Relaxed point defects in CdZn4Te5 (P3m1)

Each is one defect in a periodic cell, named by the atoms that it adds and removes. Nearby atoms may have rearranged, and its site needn't be the most stable one. Unless it was free, the lattice is the bulk crystal's, which may come from another functional.

Cd in place of one Te atom (Cd9Te39Zn32, charge -2), relaxed in r2SCAN+rVV10:
80
Lattice="8.68 0 0 4.34 7.5171 0 0 0 35.9829" pbc="T T T"
Cd 2.317 3.932 0.023
Cd 4.412 0.119 0.144
Te 12.897 7.488 2.629
Te 10.682 3.793 2.745
Te 6.265 3.853 2.688
Te 4.281 0.064 2.895
Zn 8.393 2.526 3.443
Zn 6.383 6.327 3.686
Zn 4.117 2.579 3.83
Zn 10.792 6.239 3.799
Cd 8.803 2.129 5.825
Te 6.546 6.36 6.278
Te 4.382 2.91 6.404
Te 11.138 6.31 6.375
Cd 4.529 0.228 7.002
Cd 10.457 3.615 7.541
Cd 7.702 4.146 7.518
Cd 0.437 0.463 7.842
Te 8.633 7.425 10.105
Te 6.489 3.633 10.235
Te 2.173 3.644 10.376
Te 4.312 7.375 10.533
Zn 4.348 2.345 11.111
Zn 6.551 6.096 11.121
Zn 10.712 6.159 11.098
Zn 8.628 2.431 11.164
Te 4.355 2.447 13.821
Te 6.547 6.218 13.825
Te 10.834 6.246 13.817
Te 8.691 2.495 13.856
Zn 2.207 3.754 14.642
Zn 4.363 7.493 14.603
Zn 6.513 3.731 14.659
Zn 8.694 7.49 14.701
Te 2.148 3.709 17.321
Te 6.481 3.706 17.33
Te 4.316 7.457 17.296
Te 8.654 7.467 17.356
Zn 8.646 2.433 18.147
Zn 4.302 2.451 18.172
Zn 6.469 6.203 18.166
Zn 10.822 6.201 18.166
Te 4.332 2.493 20.822
Te 8.675 2.493 20.805
Te 6.501 6.252 20.816
Te 10.846 6.253 20.818
Zn 0.004 0.003 21.676
Zn 2.173 3.759 21.677
Zn 6.515 3.758 21.675
Zn 8.684 7.516 21.678
Te 6.48 3.722 24.306
Te 10.815 3.723 24.308
Te 8.645 7.479 24.311
Te 12.987 7.483 24.305
Zn 4.297 2.46 25.176
Zn 8.636 2.456 25.186
Zn 6.461 6.214 25.184
Zn 10.809 6.217 25.182
Te 4.341 2.516 27.789
Te 8.678 2.505 27.798
Te 6.504 6.261 27.795
Te 10.857 6.269 27.793
Zn 0.018 0.018 28.71
Zn 4.35 0.017 28.654
Zn 6.526 3.771 28.703
Zn 10.859 3.775 28.68
Te 8.63 7.5 31.245
Te 8.641 0.001 31.31
Te 6.473 3.736 31.302
Te 10.807 3.744 31.276
Zn 4.276 2.464 32.159
Zn 6.46 6.235 32.182
Zn 10.779 6.24 32.152
Zn 8.631 2.493 32.252
Te 4.358 2.536 34.729
Te 10.827 6.379 34.716
Te 8.748 2.601 34.82
Te 6.613 6.341 34.75
Cd 0.062 0.029 35.891
Cd 6.517 3.848 35.946

Cd in place of one Te atom (Cd9Te39Zn32, charge -1, atomic moments summing to 0.5 μB), relaxed in r2SCAN+rVV10:
80
Lattice="8.68 0 0 4.34 7.5171 0 0 0 35.9829" pbc="T T T"
Cd 4.181 0.034 0.105
Cd 6.538 3.663 0.113
Te 10.697 3.786 2.644
Te 4.256 7.353 2.713
Te 4.164 0.011 2.875
Te 6.424 3.64 2.883
Zn 10.716 6.226 3.622
Zn 8.59 2.321 3.683
Zn 4.109 2.543 3.704
Zn 6.381 6.156 3.814
Cd 9.854 2.075 5.851
Te 10.778 6.659 6.24
Te 4.042 2.764 6.352
Te 6.435 5.883 6.418
Cd 4.053 0.14 7.329
Cd 7.884 3.586 7.393
Cd 8.768 0.179 7.486
Cd 10.604 4.246 7.641
Te 6.514 3.706 10.12
Te 8.641 7.515 10.206
Te 8.673 0.012 10.312
Te 2.213 3.797 10.402
Zn 4.398 2.474 11.116
Zn 8.64 2.542 11.134
Zn 6.488 6.167 11.064
Zn 10.814 6.313 11.144
Te 6.54 6.284 13.75
Te 4.378 2.529 13.79
Te 8.711 2.553 13.794
Te 10.864 6.332 13.806
Zn 0.051 0.052 14.623
Zn 2.22 3.821 14.621
Zn 6.546 3.805 14.644
Zn 4.355 0.041 14.657
Te 2.173 3.757 17.284
Te 6.512 3.756 17.295
Te 4.345 7.511 17.285
Te 8.675 7.515 17.305
Zn 8.675 2.488 18.15
Zn 4.331 2.494 18.158
Zn 6.5 6.247 18.163
Zn 10.843 6.249 18.151
Te 4.346 2.509 20.803
Te 8.687 2.509 20.799
Te 6.515 6.266 20.807
Te 10.856 6.27 20.799
Zn 0.015 0.014 21.674
Zn 4.356 0.012 21.678
Zn 2.187 3.774 21.673
Zn 6.526 3.769 21.674
Te 6.489 3.724 24.309
Te 10.825 3.732 24.308
Te 8.657 7.486 24.313
Te 12.994 7.488 24.309
Zn 4.302 2.465 25.184
Zn 8.649 2.461 25.19
Zn 6.47 6.217 25.181
Zn 10.816 6.221 25.198
Te 4.325 2.512 27.809
Te 8.674 2.499 27.814
Te 6.486 6.251 27.806
Te 10.834 6.264 27.823
Zn 4.321 0.014 28.671
Zn 8.681 0.008 28.711
Zn 6.515 3.759 28.698
Zn 10.847 3.768 28.713
Te 6.464 3.703 31.313
Te 10.794 3.737 31.331
Te 8.595 7.488 31.284
Te 12.976 7.491 31.329
Zn 4.276 2.453 32.189
Zn 6.441 6.192 32.202
Zn 10.762 6.248 32.165
Zn 8.613 2.46 32.258
Te 10.748 6.494 34.747
Te 4.347 2.485 34.786
Te 8.77 2.563 34.849
Te 6.484 6.141 34.806
Cd 0.04 0.018 35.937
Cd 2.321 4.009 35.882

Zn in place of one Te atom (Cd8Te39Zn33, charge +2), loosely relaxed in r2SCAN+rVV10:
80
Lattice="8.68 0 0 4.34 7.5171 0 0 0 35.9829" pbc="T T T"
Te 6.45 3.748 2.824
Te 10.814 3.729 2.834
Te 4.309 7.462 2.829
Te 8.643 7.485 2.758
Zn 8.618 2.464 3.39
Zn 4.293 2.431 3.623
Zn 6.497 6.241 3.639
Zn 10.778 6.236 3.624
Zn 8.727 2.558 5.969
Te 4.368 2.499 6.284
Te 6.55 6.309 6.274
Te 10.849 6.311 6.28
Cd 0.037 0 7.54
Cd 2.225 3.809 7.507
Cd 6.488 3.838 7.541
Cd 4.363 0.026 7.587
Te 8.674 0.006 10.293
Te 2.154 3.726 10.267
Te 6.525 3.717 10.287
Te 8.671 7.488 10.329
Zn 4.317 2.464 11.197
Zn 8.675 2.477 11.236
Zn 6.489 6.22 11.198
Zn 10.83 6.218 11.196
Te 4.373 2.545 13.794
Te 8.708 2.537 13.82
Te 6.539 6.295 13.797
Te 10.892 6.289 13.793
Zn 0.045 0.038 14.705
Zn 4.389 0.043 14.68
Zn 2.215 3.803 14.702
Zn 6.548 3.809 14.705
Te 2.164 3.74 17.303
Te 6.502 3.739 17.306
Te 4.332 7.496 17.307
Te 8.672 7.498 17.289
Zn 4.321 2.469 18.183
Zn 8.663 2.473 18.183
Zn 6.494 6.232 18.183
Zn 10.829 6.232 18.184
Te 4.351 2.51 20.801
Te 8.692 2.512 20.802
Te 6.523 6.27 20.802
Te 10.861 6.271 20.802
Zn 0.024 0.018 21.678
Zn 4.364 0.017 21.68
Zn 2.193 3.776 21.678
Zn 6.532 3.775 21.678
Te 6.494 3.734 24.307
Te 10.835 3.734 24.307
Te 4.325 7.492 24.308
Te 8.664 7.492 24.308
Zn 4.313 2.467 25.168
Zn 8.653 2.467 25.166
Zn 6.484 6.226 25.169
Zn 10.823 6.225 25.168
Te 4.344 2.511 27.807
Te 8.685 2.509 27.804
Te 6.516 6.269 27.809
Te 10.854 6.268 27.807
Zn 0.016 0.015 28.654
Zn 4.358 0.018 28.66
Zn 2.186 3.774 28.656
Zn 6.527 3.773 28.654
Te 6.491 3.747 31.308
Te 10.829 3.745 31.312
Te 8.665 7.508 31.321
Te 13.002 7.503 31.308
Zn 4.313 2.491 32.138
Zn 8.649 2.48 32.131
Zn 6.481 6.241 32.132
Zn 10.827 6.238 32.138
Te 8.696 2.539 34.799
Te 4.357 2.565 34.811
Te 6.526 6.303 34.794
Te 10.88 6.297 34.808
Cd 0.039 0.053 35.937
Cd 4.375 0.059 35.903
Cd 6.553 3.816 35.935
Cd 10.868 3.806 35.941

Zn in place of one Te atom (Cd8Te39Zn33, charge -2), relaxed in r2SCAN+rVV10:
80
Lattice="8.68 0 0 4.34 7.5171 0 0 0 35.9829" pbc="T T T"
Cd 6.56 3.839 -0.002
Cd 8.601 0.1 0.148
Cd 8.667 7.495 0.151
Te 2.267 3.661 2.703
Te 6.451 3.736 2.735
Te 8.656 0.089 2.886
Te 8.729 7.432 2.894
Zn 10.917 6.108 3.75
Zn 6.48 6.189 3.747
Zn 4.375 2.447 3.826
Zn 8.659 2.688 3.889
Zn 8.728 4.357 5.693
Cd 9.479 1.419 6.13
Te 6.417 6.435 6.333
Te 4.44 2.637 6.431
Te 11.014 5.783 6.353
Cd 8.955 7.501 7.126
Cd 6.895 3.676 7.399
Cd 9.745 3.4 7.987
Te 8.642 0.016 10.057
Te 8.656 7.418 10.145
Te 6.483 3.706 10.301
Te 2.173 3.756 10.516
Zn 4.347 2.361 11.04
Zn 6.384 6.261 11.008
Zn 10.885 6.346 11.079
Zn 8.636 2.381 11.167
Te 4.354 2.472 13.78
Te 6.506 6.262 13.752
Te 10.85 6.286 13.8
Te 8.673 2.493 13.85
Zn 2.198 3.77 14.584
Zn 6.505 3.772 14.62
Zn 4.357 7.51 14.642
Zn 8.675 7.511 14.637
Te 2.157 3.716 17.287
Te 6.485 3.72 17.311
Te 4.323 7.465 17.324
Te 8.659 7.471 17.319
Zn 8.655 2.454 18.137
Zn 4.308 2.452 18.156
Zn 6.484 6.21 18.167
Zn 10.819 6.202 18.157
Te 4.336 2.479 20.818
Te 8.677 2.487 20.806
Te 6.504 6.237 20.825
Te 10.845 6.238 20.821
Zn 2.175 3.743 21.685
Zn 6.515 3.74 21.685
Zn 4.344 7.511 21.68
Zn 8.684 7.501 21.688
Te 2.145 3.697 24.326
Te 6.485 3.698 24.326
Te 4.312 7.461 24.321
Te 8.656 7.458 24.33
Zn 4.304 2.436 25.215
Zn 8.643 2.435 25.21
Zn 6.47 6.193 25.203
Zn 10.815 6.19 25.209
Te 4.339 2.475 27.836
Te 8.668 2.483 27.829
Te 6.493 6.236 27.82
Te 10.848 6.23 27.829
Zn 2.175 3.737 28.729
Zn 6.519 3.753 28.742
Zn 4.344 7.51 28.728
Zn 8.682 7.49 28.708
Te 6.473 3.715 31.344
Te 10.811 3.701 31.331
Te 8.634 7.429 31.305
Te 12.976 7.48 31.331
Zn 4.287 2.404 32.183
Zn 10.801 6.201 32.227
Zn 8.622 2.441 32.287
Zn 6.442 6.209 32.264
Te 4.472 2.401 34.746
Te 10.83 6.306 34.799
Te 6.435 6.361 34.843
Te 8.776 2.574 34.852
Cd 2.425 3.806 35.963

Zn in place of one Te atom (Cd8Te39Zn33, charge -1, atomic moments summing to 0.5 μB), relaxed in r2SCAN+rVV10:
80
Lattice="8.68 0 0 4.34 7.5171 0 0 0 35.9829" pbc="T T T"
Cd 4.301 0.001 0.081
Cd 8.663 0.084 0.076
Cd 6.612 3.796 0.061
Te 2.325 3.658 2.627
Te 6.571 3.712 2.841
Te 4.344 7.506 2.842
Te 8.725 7.461 2.842
Zn 8.807 2.516 3.738
Zn 10.867 6.104 3.666
Zn 4.406 2.441 3.801
Zn 6.532 6.206 3.757
Zn 8.789 4.037 5.738
Cd 1.003 1.516 6.098
Te 10.827 5.729 6.265
Te 6.349 6.458 6.349
Te 4.283 2.619 6.412
Cd 8.901 7.502 7.21
Cd 6.707 3.75 7.44
Cd 9.542 3.458 8.19
Te 8.645 0.047 10.044
Te 8.651 7.42 10.159
Te 6.47 3.724 10.317
Te 10.849 3.775 10.564
Zn 4.344 2.348 11.078
Zn 6.365 6.284 11.063
Zn 10.895 6.391 11.121
Zn 8.622 2.371 11.242
Te 4.349 2.477 13.776
Te 6.5 6.276 13.761
Te 10.853 6.292 13.802
Te 8.655 2.497 13.88
Zn 2.193 3.774 14.615
Zn 6.49 3.788 14.655
Zn 4.354 7.511 14.686
Zn 8.678 7.516 14.656
Te 2.153 3.716 17.29
Te 6.479 3.723 17.316
Te 4.322 7.464 17.338
Te 8.656 7.473 17.313
Zn 4.304 2.451 18.168
Zn 8.649 2.454 18.153
Zn 6.485 6.209 18.184
Zn 10.814 6.202 18.169
Te 4.334 2.479 20.816
Te 8.676 2.489 20.806
Te 6.503 6.239 20.827
Te 10.845 6.24 20.817
Zn 2.176 3.745 21.685
Zn 6.514 3.741 21.685
Zn 4.344 7.513 21.68
Zn 8.685 7.502 21.687
Te 2.147 3.705 24.325
Te 6.486 3.704 24.324
Te 4.312 7.467 24.321
Te 8.656 7.465 24.326
Zn 4.305 2.442 25.207
Zn 8.646 2.443 25.202
Zn 6.472 6.2 25.192
Zn 10.815 6.199 25.203
Te 4.336 2.485 27.834
Te 8.676 2.491 27.829
Te 6.497 6.246 27.82
Te 10.849 6.242 27.831
Zn 0.005 0 28.713
Zn 2.177 3.751 28.719
Zn 6.518 3.758 28.71
Zn 8.682 7.503 28.696
Te 2.152 3.716 31.339
Te 6.496 3.721 31.329
Te 4.321 7.483 31.333
Te 8.645 7.453 31.312
Zn 4.316 2.429 32.171
Zn 8.642 2.451 32.24
Zn 6.468 6.207 32.232
Zn 10.816 6.219 32.194
Te 4.502 2.438 34.758
Te 8.787 2.561 34.833
Te 6.463 6.285 34.838
Te 10.84 6.355 34.787
Cd 2.405 3.833 35.856
